Relaxed surfaces of TaUC2 (P63/mmc)

Miller indices refer to the conventional cell with roughly a = 3.2 Å, c = 11.4 Å. A slab's termination, or an adsorbate's site, needn't be the most stable one. Unless it was free, the lattice is the bulk crystal's, which may come from another functional.

A (10-10) slab (16 C, 8 Ta and 8 U atoms), relaxed in r2SCAN:
32
Lattice="3.2186 0 0 0 11.3811 0 0 0 27.4987" pbc="T T F"
U 1.609 8.536 7.799
C 0 6.976 8.728
C 0 10.096 8.728
Ta 1.609 5.8 9.732
Ta 1.609 11.272 9.732
C 0 1.241 10.444
C 0 4.45 10.444
U 0 8.536 10.61
U 1.609 2.845 11.229
C 1.609 6.909 11.464
C 1.609 10.163 11.464
Ta 0 0.03 12.409
Ta 0 5.66 12.409
C 1.609 1.298 13.263
C 1.609 4.392 13.263
U 1.609 8.536 13.305
U 0 2.845 14.194
C 0 6.988 14.236
C 0 10.083 14.236
Ta 1.609 5.721 15.09
Ta 1.609 11.351 15.09
C 0 1.219 16.035
C 0 4.472 16.035
U 0 8.536 16.269
U 1.609 2.845 16.89
C 1.609 6.932 17.054
C 1.609 10.14 17.054
Ta 0 0.109 17.766
Ta 0 5.582 17.766
C 1.609 1.285 18.771
C 1.609 4.405 18.771
U 0 2.845 19.699

A (20-21) slab (32 C, 16 Ta and 16 U atoms, net moment 0.4 μB), relaxed in r2SCAN with the first 28 atoms held:
64
Lattice="3.2186 0 0 1.6093 22.9322 0 0 0 28.3697" pbc="T T F"
C 1.609 20.775 11.86
U 1.609 7.682 12.129
Ta 3.219 16.267 12.244
U 3.219 1.921 12.359
C 1.609 11.76 12.628
C 3.219 5.999 12.859
Ta 3.219 21.916 12.936
C 1.609 14.901 13.013
C 3.219 9.139 13.243
U 1.609 18.979 13.512
Ta 1.609 4.632 13.628
U 3.219 13.217 13.743
C 3.219 0.124 14.012
C 3.219 17.295 14.242
Ta 1.609 10.28 14.319
C 3.219 3.265 14.396
C 3.219 20.436 14.627
U 3.219 7.343 14.896
Ta 1.609 15.929 15.011
U 1.609 1.582 15.126
C 3.219 11.421 15.395
C 1.609 5.66 15.626
Ta 1.609 21.577 15.703
C 3.219 14.562 15.78
C 1.609 8.801 16.01
U 3.219 18.64 16.279
Ta 3.219 4.293 16.394
U 1.609 12.879 16.51
C 3.22 9.69 8.088
U 1.611 19.643 8.053
C 3.221 17.962 8.739
Ta 1.61 10.745 8.925
C 3.219 21.115 9.175
U 3.219 7.911 9.263
Ta 1.611 16.685 9.612
C 3.221 12.057 9.871
C 1.609 6.273 10.11
C 3.223 15.258 10.182
Ta 1.61 22.157 10.316
C 1.61 9.405 10.483
U 1.611 13.561 10.783
U 3.219 19.31 10.796
Ta 3.219 5.008 11.033
C 1.61 0.455 11.244
C 1.61 17.596 11.469
C 1.609 3.603 11.634
Ta 3.219 10.614 11.619
C 3.219 22.676 16.774
Ta 3.219 10.04 16.979
C 1.609 16.952 17.006
C 1.609 2.951 17.163
C 1.609 20.094 17.393
Ta 3.219 15.539 17.616
U 1.609 6.885 17.729
U 3.219 1.238 17.836
C 1.609 11.072 18.117
Ta 3.219 21.317 18.325
C 3.219 5.31 18.49
C 1.608 14.273 18.523
Ta 1.609 3.854 19.03
U 3.217 12.588 19.219
C 1.609 22.364 19.46
C 3.218 2.585 19.907
U 1.609 0.906 20.577

A (10-11) slab (16 C, 8 Ta and 8 U atoms, net moment 0.6 μB), relaxed in r2SCAN with the first 13 atoms held:
32
Lattice="3.2186 0 0 1.6093 11.7175 0 0 0 27.2269" pbc="T T F"
Ta 3.219 9.728 11.62
U 1.609 6.744 11.846
C 3.219 4.986 12.372
C 1.609 10.734 12.823
Ta 1.609 3.538 12.974
C 3.219 8.059 13.125
C 3.219 2.09 13.576
U 1.609 0.332 14.102
Ta 1.609 9.065 14.328
U 3.219 6.081 14.553
C 1.609 4.323 15.079
C 3.219 10.071 15.531
Ta 3.219 2.875 15.681
C 3.22 9.232 8.039
U 3.221 7.328 9.004
Ta 1.61 10.179 8.992
C 1.612 5.609 9.665
C 3.221 11.364 10.102
Ta 3.22 4.25 10.426
C 1.61 8.659 10.386
C 1.614 2.779 10.821
U 3.22 1.021 11.208
C 1.61 7.388 15.86
C 1.61 1.452 16.292
U 1.611 11.399 16.77
Ta 3.219 8.514 16.94
U 1.609 5.291 17.315
C 3.219 3.64 17.882
C 1.61 9.411 18.184
Ta 1.61 2.136 18.252
C 3.218 0.777 18.982
U 3.218 10.755 19.457

A (20-23) slab (32 C, 16 Ta and 16 U atoms, net moment 0.7 μB), relaxed in r2SCAN with the first 30 atoms held:
64
Lattice="3.2186 0 0 1.6093 24.2496 0 0 0 27.3025" pbc="T T F"
U 1.609 5.769 11.525
Ta 3.219 8.761 11.634
C 3.219 19.54 11.635
C 1.609 22.231 11.634
U 1.609 11.752 11.743
C 3.219 3.964 11.852
Ta 1.609 2.458 12.288
C 3.219 0.952 12.725
U 3.219 17.414 12.833
C 3.219 6.934 12.943
C 1.609 9.626 12.942
Ta 1.609 20.405 12.942
U 3.219 23.396 13.051
C 1.609 15.608 13.16
Ta 3.219 14.102 13.596
C 1.609 12.596 14.033
U 3.219 4.808 14.142
Ta 1.609 7.799 14.251
C 1.609 18.578 14.251
C 3.219 21.27 14.25
U 3.219 10.791 14.36
C 1.609 3.003 14.468
Ta 3.219 1.497 14.905
C 3.219 24.24 15.341
U 1.609 16.452 15.45
C 1.609 5.973 15.559
C 3.219 8.665 15.558
Ta 3.219 19.444 15.559
U 1.609 22.435 15.668
C 3.219 14.647 15.776
C 3.219 8.723 8.054
U 3.222 6.704 8.775
Ta 1.611 9.552 9.117
C 1.61 4.912 9.222
C 1.611 20.342 9.331
Ta 3.219 3.474 9.828
C 1.61 1.95 10.025
U 1.618 18.339 10.108
C 1.608 7.854 10.294
U 3.219 0.235 10.402
C 3.218 10.57 10.386
Ta 3.222 21.193 10.384
C 3.222 16.524 10.563
Ta 1.61 15.069 11.154
C 3.22 13.565 11.422
Ta 1.609 13.167 16.16
C 3.219 11.677 16.643
U 1.609 3.716 16.79
Ta 3.219 6.965 16.78
U 1.609 9.857 16.926
C 3.219 17.611 16.851
C 1.61 20.353 16.897
C 3.219 2.008 17.172
Ta 1.609 0.484 17.367
C 1.609 23.297 17.973
C 1.609 7.719 18.108
U 3.219 15.381 18.102
Ta 1.609 18.66 18.111
U 3.218 21.508 18.418
C 1.609 13.673 18.464
Ta 3.219 12.14 18.661
C 1.609 10.711 19.237
C 3.219 19.494 19.173
U 3.219 8.928 19.52

A (10-12) slab (20 C, 10 Ta and 10 U atoms), relaxed in r2SCAN:
40
Lattice="3.2186 0 0 0 12.6731 0 0 0 28.213" pbc="T T F"
C 0 8.08 8.018
U 0 6 8.566
C 1.609 4.192 8.837
Ta 1.609 8.796 9.154
C 1.609 1.168 9.306
Ta 0 2.699 9.285
U 0 12.099 9.473
C 1.609 6.996 10.194
C 0 9.72 10.503
U 1.609 4.833 11.233
C 0 2.965 11.334
Ta 1.609 1.419 11.64
Ta 0 7.759 11.64
C 0 12.555 11.842
U 1.609 10.727 11.98
C 0 5.826 12.728
C 1.609 8.49 12.989
U 0 3.582 13.696
C 1.609 1.747 13.839
Ta 0 0.205 14.106
Ta 1.609 6.542 14.106
C 1.609 11.337 14.374
U 0 9.502 14.516
C 1.609 4.594 15.224
C 0 7.259 15.485
U 1.609 2.357 16.232
C 0 0.529 16.37
Ta 0 5.325 16.573
Ta 1.609 11.665 16.572
C 0 10.119 16.878
U 1.609 8.251 16.98
C 0 3.364 17.709
C 1.609 6.088 18.019
U 0 0.986 18.739
Ta 0 10.385 18.928
C 1.609 11.916 18.906
Ta 1.609 4.287 19.059
C 1.609 8.893 19.375
U 0 7.084 19.647
C 0 5.004 20.194
